Relaxed surfaces of Zn2GeSiP4 (I-4)

Miller indices refer to the conventional cell with roughly a = 5.5 Å, c = 10.7 Å. A slab's termination, or an adsorbate's site, needn't be the most stable one. Unless it was free, the lattice is the bulk crystal's, which may come from another functional.

A (100) slab (3 Ge, 12 P, 3 Si and 6 Zn atoms), relaxed in r2SCAN:
24
Lattice="5.4124 0 0 0 10.5943 0 0 0 21.991" pbc="T T F"
P 1.95 1.712 7.037
P 3.671 3.221 6.953
Ge 3.089 10.52 8.316
Si 0.024 2.547 8.353
Zn 3.025 4.849 8.469
Zn 4.873 8.718 8.614
P 1.201 4.049 9.602
P 4.005 6.705 9.583
P 1.501 9.263 9.607
P 4.178 1.344 9.773
Zn 2.706 2.727 10.996
Ge 0 5.459 10.996
Si 2.706 7.903 10.996
Zn 0 10.469 10.996
P 1.234 1.344 12.218
P 4.212 4.049 12.39
P 1.407 6.705 12.408
P 3.911 9.263 12.384
Zn 0.54 8.718 13.377
Zn 2.388 4.849 13.522
Si 5.388 2.547 13.638
Ge 2.324 10.52 13.675
P 3.462 1.712 14.954
P 1.742 3.221 15.038

A (100) slab with H added as an adsorbate (3 Ge, 1 H, 12 P, 3 Si and 6 Zn atoms, net moment 1 μB), relaxed in r2SCAN with the first 14 atoms held:
25
Lattice="5.4124 0 0 0 10.5943 0 0 0 21.991" pbc="T T F"
P 3.671 3.221 5.703
P 1.95 1.712 5.787
Si 0.024 2.547 7.103
Ge 3.089 10.52 7.066
Zn 3.025 4.849 7.219
Zn 4.873 8.718 7.364
P 4.005 6.705 8.333
P 1.201 4.049 8.352
P 1.501 9.263 8.357
P 4.178 1.344 8.523
Zn 2.706 2.727 9.746
Ge 0 5.459 9.746
Si 2.706 7.903 9.746
Zn 0 10.469 9.746
P 1.277 1.302 11.082
P 4.252 4.075 11.132
P 1.391 6.698 11.124
P 3.831 9.275 11.128
Zn 0.395 8.602 12.074
Zn 2.486 4.982 12.254
Si 0.141 2.703 12.421
Ge 2.21 10.325 12.593
P 3.518 1.927 13.444
P 1.857 3.428 13.842
H 3.937 1.758 14.786

A (100) slab with H added as an adsorbate (3 Ge, 1 H, 12 P, 3 Si and 6 Zn atoms, net moment 1 μB), relaxed in r2SCAN with the first 14 atoms held:
25
Lattice="5.4124 0 0 0 10.5943 0 0 0 21.991" pbc="T T F"
P 3.671 3.221 5.703
P 1.95 1.712 5.787
Si 0.024 2.547 7.103
Ge 3.089 10.52 7.066
Zn 3.025 4.849 7.219
Zn 4.873 8.718 7.364
P 4.005 6.705 8.333
P 1.201 4.049 8.352
P 1.501 9.263 8.357
P 4.178 1.344 8.523
Zn 2.706 2.727 9.746
Ge 0 5.459 9.746
Si 2.706 7.903 9.746
Zn 0 10.469 9.746
P 1.295 1.277 11.062
P 4.227 4.046 11.088
P 3.907 9.265 11.106
P 1.401 6.668 11.159
Zn 4.826 7.467 12.201
Si 0.199 2.739 12.349
Zn 2.858 5.292 12.491
Ge 2.384 10.488 12.669
H 3.972 6.5 13.238
P 3.57 1.949 13.34
P 1.976 3.441 13.732

A (100) slab with H added as an adsorbate (3 Ge, 1 H, 12 P, 3 Si and 6 Zn atoms, net moment 1 μB), relaxed in r2SCAN with the first 14 atoms held:
25
Lattice="5.4124 0 0 0 10.5943 0 0 0 21.991" pbc="T T F"
P 3.671 3.221 5.703
P 1.95 1.712 5.787
Si 0.024 2.547 7.103
Ge 3.089 10.52 7.066
Zn 3.025 4.849 7.219
Zn 4.873 8.718 7.364
P 4.005 6.705 8.333
P 1.201 4.049 8.352
P 1.501 9.263 8.357
P 4.178 1.344 8.523
Zn 2.706 2.727 9.746
Ge 0 5.459 9.746
Si 2.706 7.903 9.746
Zn 0 10.469 9.746
P 1.246 1.325 11.053
P 4.246 4.058 11.128
P 1.413 6.676 11.127
P 3.881 9.265 11.123
Zn 0.314 8.443 12.179
Zn 2.467 4.922 12.27
Si 0.096 2.681 12.441
Ge 2.581 0.139 12.528
H 1.298 9.438 13.077
P 3.663 1.964 13.769
P 1.864 3.368 13.845

A (100) slab with H added as an adsorbate (3 Ge, 1 H, 12 P, 3 Si and 6 Zn atoms, net moment 1 μB), relaxed in r2SCAN with the first 14 atoms held:
25
Lattice="5.4124 0 0 0 10.5943 0 0 0 21.991" pbc="T T F"
P 3.671 3.221 5.703
P 1.95 1.712 5.787
Si 0.024 2.547 7.103
Ge 3.089 10.52 7.066
Zn 3.025 4.849 7.219
Zn 4.873 8.718 7.364
P 4.005 6.705 8.333
P 1.201 4.049 8.352
P 1.501 9.263 8.357
P 4.178 1.344 8.523
Zn 2.706 2.727 9.746
Ge 0 5.459 9.746
Si 2.706 7.903 9.746
Zn 0 10.469 9.746
P 1.238 1.311 11.021
P 4.246 4.053 11.136
P 1.384 6.698 11.133
P 3.966 9.213 11.116
Zn 2.438 4.923 12.252
Ge 2.633 0.131 12.418
Si 0.112 2.658 12.419
Zn 5.332 7.988 12.558
P 3.648 1.869 13.691
P 1.872 3.32 13.818
H 0.04 7.892 14.078

A (100) slab with H added as an adsorbate (3 Ge, 1 H, 12 P, 3 Si and 6 Zn atoms, net moment 1 μB), relaxed in r2SCAN with the first 14 atoms held:
25
Lattice="5.4124 0 0 0 10.5943 0 0 0 21.991" pbc="T T F"
P 3.671 3.221 5.703
P 1.95 1.712 5.787
Si 0.024 2.547 7.103
Ge 3.089 10.52 7.066
Zn 3.025 4.849 7.219
Zn 4.873 8.718 7.364
P 4.005 6.705 8.333
P 1.201 4.049 8.352
P 1.501 9.263 8.357
P 4.178 1.344 8.523
Zn 2.706 2.727 9.746
Ge 0 5.459 9.746
Si 2.706 7.903 9.746
Zn 0 10.469 9.746
P 1.323 1.316 10.927
P 4.188 4.053 11.123
P 1.412 6.67 11.157
P 3.834 9.298 11.176
Zn 0.424 8.621 12.078
Si 0.069 2.563 12.24
Zn 2.411 4.804 12.338
Ge 2.073 10.435 12.525
H 4.399 1.734 12.878
P 1.447 3.291 13.856
P 2.57 1.472 14.285

A (100) slab with O added as an adsorbate (3 Ge, 1 O, 12 P, 3 Si and 6 Zn atoms), relaxed in r2SCAN with the first 14 atoms held:
25
Lattice="5.4124 0 0 0 10.5943 0 0 0 21.991" pbc="T T F"
P 3.671 3.221 5.703
P 1.95 1.712 5.787
Si 0.024 2.547 7.103
Ge 3.089 10.52 7.066
Zn 3.025 4.849 7.219
Zn 4.873 8.718 7.364
P 4.005 6.705 8.333
P 1.201 4.049 8.352
P 1.501 9.263 8.357
P 4.178 1.344 8.523
Zn 2.706 2.727 9.746
Ge 0 5.459 9.746
Si 2.706 7.903 9.746
Zn 0 10.469 9.746
P 1.306 1.313 10.952
P 4.226 4.054 11.118
P 1.416 6.666 11.148
P 3.839 9.284 11.166
Zn 0.42 8.6 12.082
Si 0.126 2.604 12.303
Zn 2.44 4.816 12.304
Ge 2.099 10.385 12.497
O 4.342 1.732 13.025
P 1.61 3.292 13.845
P 3.06 1.525 14.021

A (100) slab with O added as an adsorbate (3 Ge, 1 O, 12 P, 3 Si and 6 Zn atoms), relaxed in r2SCAN with the first 14 atoms held:
25
Lattice="5.4124 0 0 0 10.5943 0 0 0 21.991" pbc="T T F"
P 3.671 3.221 5.703
P 1.95 1.712 5.787
Si 0.024 2.547 7.103
Ge 3.089 10.52 7.066
Zn 3.025 4.849 7.219
Zn 4.873 8.718 7.364
P 4.005 6.705 8.333
P 1.201 4.049 8.352
P 1.501 9.263 8.357
P 4.178 1.344 8.523
Zn 2.706 2.727 9.746
Ge 0 5.459 9.746
Si 2.706 7.903 9.746
Zn 0 10.469 9.746
P 1.224 1.351 10.982
P 4.23 4.053 11.139
P 1.414 6.678 11.141
P 3.928 9.247 11.123
Zn 0.399 8.514 12.217
Zn 2.43 4.877 12.283
Ge 2.53 0.114 12.407
Si 0.036 2.605 12.42
O 1.457 9.619 13.263
P 3.563 1.811 13.736
P 1.797 3.281 13.823

A (100) slab with O added as an adsorbate (3 Ge, 1 O, 12 P, 3 Si and 6 Zn atoms), relaxed in r2SCAN with the first 14 atoms held:
25
Lattice="5.4124 0 0 0 10.5943 0 0 0 21.991" pbc="T T F"
P 3.671 3.221 5.703
P 1.95 1.712 5.787
Si 0.024 2.547 7.103
Ge 3.089 10.52 7.066
Zn 3.025 4.849 7.219
Zn 4.873 8.718 7.364
P 4.005 6.705 8.333
P 1.201 4.049 8.352
P 1.501 9.263 8.357
P 4.178 1.344 8.523
Zn 2.706 2.727 9.746
Ge 0 5.459 9.746
Si 2.706 7.903 9.746
Zn 0 10.469 9.746
P 1.248 1.369 11.058
P 4.202 4.07 11.126
P 1.4 6.691 11.13
P 3.861 9.261 11.114
Zn 0.385 8.551 12.124
Zn 2.42 4.911 12.288
Si 5.395 2.653 12.44
Ge 2.115 10.294 12.388
O 3.063 0.518 13.745
P 1.637 3.434 13.846
P 3.494 2.056 13.984

A (100) slab with O added as an adsorbate (3 Ge, 1 O, 12 P, 3 Si and 6 Zn atoms), relaxed in r2SCAN with the first 14 atoms held:
25
Lattice="5.4124 0 0 0 10.5943 0 0 0 21.991" pbc="T T F"
P 3.671 3.221 5.703
P 1.95 1.712 5.787
Si 0.024 2.547 7.103
Ge 3.089 10.52 7.066
Zn 3.025 4.849 7.219
Zn 4.873 8.718 7.364
P 4.005 6.705 8.333
P 1.201 4.049 8.352
P 1.501 9.263 8.357
P 4.178 1.344 8.523
Zn 2.706 2.727 9.746
Ge 0 5.459 9.746
Si 2.706 7.903 9.746
Zn 0 10.469 9.746
P 1.257 1.332 10.993
P 4.201 4.061 11.138
P 1.406 6.695 11.15
P 3.887 9.267 11.13
Zn 0.479 8.657 12.122
Zn 2.385 4.859 12.293
Si 0.012 2.591 12.375
Ge 2.257 10.429 12.464
P 3.423 1.697 13.639
P 1.655 3.278 13.807
O 3.946 1.42 15.001

A (100) slab with S added as an adsorbate (3 Ge, 12 P, 1 S, 3 Si and 6 Zn atoms), relaxed in r2SCAN with the first 14 atoms held:
25
Lattice="5.4124 0 0 0 10.5943 0 0 0 21.991" pbc="T T F"
P 3.671 3.221 5.703
P 1.95 1.712 5.787
Si 0.024 2.547 7.103
Ge 3.089 10.52 7.066
Zn 3.025 4.849 7.219
Zn 4.873 8.718 7.364
P 4.005 6.705 8.333
P 1.201 4.049 8.352
P 1.501 9.263 8.357
P 4.178 1.344 8.523
Zn 2.706 2.727 9.746
Ge 0 5.459 9.746
Si 2.706 7.903 9.746
Zn 0 10.469 9.746
P 1.245 1.33 11.009
P 4.244 4.054 11.137
P 1.407 6.68 11.132
P 3.913 9.252 11.119
Zn 2.448 4.903 12.273
Zn 0.295 8.418 12.268
Si 0.076 2.63 12.426
Ge 2.587 0.153 12.458
P 3.622 1.868 13.744
P 1.833 3.318 13.824
S 1.359 9.554 13.855

A (100) slab with S added as an adsorbate (3 Ge, 12 P, 1 S, 3 Si and 6 Zn atoms), relaxed in r2SCAN with the first 14 atoms held:
25
Lattice="5.4124 0 0 0 10.5943 0 0 0 21.991" pbc="T T F"
P 3.671 3.221 5.703
P 1.95 1.712 5.787
Si 0.024 2.547 7.103
Ge 3.089 10.52 7.066
Zn 3.025 4.849 7.219
Zn 4.873 8.718 7.364
P 4.005 6.705 8.333
P 1.201 4.049 8.352
P 1.501 9.263 8.357
P 4.178 1.344 8.523
Zn 2.706 2.727 9.746
Ge 0 5.459 9.746
Si 2.706 7.903 9.746
Zn 0 10.469 9.746
P 1.261 1.344 11.118
P 4.214 4.077 11.12
P 1.385 6.704 11.11
P 3.847 9.255 11.11
Zn 0.367 8.55 12.114
Zn 2.462 5 12.267
Ge 2.114 10.228 12.449
Si 0.045 2.722 12.455
P 1.685 3.572 13.867
P 3.617 2.42 14.01
S 3.205 0.391 14.286

A (100) slab (3 Ge, 12 P, 3 Si and 6 Zn atoms), relaxed in HSE06+D4 with the first 14 atoms held:
24
Lattice="5.4124 0 0 0 10.5943 0 0 0 21.991" pbc="T T F"
P 3.671 3.221 5.703
P 1.95 1.712 5.787
Si 0.024 2.547 7.103
Ge 3.089 10.52 7.066
Zn 3.025 4.849 7.219
Zn 4.873 8.718 7.364
P 4.005 6.705 8.333
P 1.201 4.049 8.352
P 1.501 9.263 8.357
P 4.178 1.344 8.523
Zn 2.706 2.727 9.746
Ge 0 5.459 9.746
Si 2.706 7.903 9.746
Zn 0 10.469 9.746
P 1.23 1.348 10.948
P 4.224 4.051 11.128
P 1.401 6.708 11.137
P 3.897 9.264 11.121
Zn 0.528 8.72 12.134
Zn 2.389 4.848 12.258
Si 5.381 2.534 12.359
Ge 2.323 10.531 12.394
P 3.464 1.7 13.652
P 1.732 3.189 13.75

A (100) slab with O added as an adsorbate (3 Ge, 1 O, 12 P, 3 Si and 6 Zn atoms), relaxed in HSE06+D4 with the first 14 atoms held:
25
Lattice="5.4124 0 0 0 10.5943 0 0 0 21.991" pbc="T T F"
P 3.671 3.221 5.703
P 1.95 1.712 5.787
Si 0.024 2.547 7.103
Ge 3.089 10.52 7.066
Zn 3.025 4.849 7.219
Zn 4.873 8.718 7.364
P 4.005 6.705 8.333
P 1.201 4.049 8.352
P 1.501 9.263 8.357
P 4.178 1.344 8.523
Zn 2.706 2.727 9.746
Ge 0 5.459 9.746
Si 2.706 7.903 9.746
Zn 0 10.469 9.746
P 1.308 1.312 10.928
P 4.24 4.051 11.105
P 1.415 6.664 11.128
P 3.824 9.286 11.153
Zn 0.405 8.593 12.089
Si 0.121 2.586 12.269
Zn 2.443 4.811 12.294
Ge 2.096 10.39 12.465
O 4.322 1.72 12.962
P 1.601 3.253 13.812
P 3.055 1.5 13.968
